Relaxed point defects in MnBe2P2 (Pnnm)

Each is one defect in a periodic cell, named by the atoms that it adds and removes. Nearby atoms may have rearranged, and its site needn't be the most stable one. Unless it was free, the lattice is the bulk crystal's, which may come from another functional.

One interstitial H atom (Be16HMn8P16, net moment 0.2 μB), relaxed in r2SCAN with the lattice free:
41
Lattice="5.8972 -6.3778 0 5.9234 0.0235 -7.1692 23.6936 0.0942 -14.3384" pbc="T T T"
P 28.109 -1.066 -19.765
Be 30.434 -4.002 -17.968
P 28.185 -4.231 -17.899
Mn 23.751 0.088 -17.943
Be 27.45 -5.38 -16.155
Mn 26.605 -3.099 -16.162
P 22.201 -1.08 -16.179
Be 25.836 -0.805 -16.14
P 22.235 -4.275 -14.365
Be 24.477 -3.998 -14.417
Be 22.901 -2.212 -14.417
P 25.143 -1.935 -14.365
Mn 23.701 0.083 -14.364
P 25.192 -5.121 -12.596
Mn 20.797 -3.175 -12.63
P 16.325 -1.151 -12.623
Be 19.928 -0.851 -12.574
Be 21.376 -5.553 -12.185
H 20.714 -6.318 -11.079
P 16.291 -4.3 -10.783
Be 18.563 -4.035 -10.814
Be 16.968 -2.223 -10.814
P 19.24 -1.957 -10.783
Be 15.618 -5.429 -8.97
P 19.254 -5.154 -9.01
Mn 14.85 -3.134 -8.993
P 10.329 -1.141 -8.998
Be 14.005 -0.854 -8.986
Mn 17.754 -6.317 -7.195
P 10.372 -4.332 -7.202
Be 12.634 -4.049 -7.235
Be 11.05 -2.255 -7.235
P 13.313 -1.973 -7.202
P 13.282 -5.13 -5.454
Mn 8.811 -3.106 -5.46
Be 9.68 -5.43 -5.405
Be 8.232 -0.728 -5.016
Mn 11.78 -6.345 -3.604
Be 5.098 -2.256 -3.629
P 7.346 -2.026 -3.561
P 7.432 -5.187 -1.829
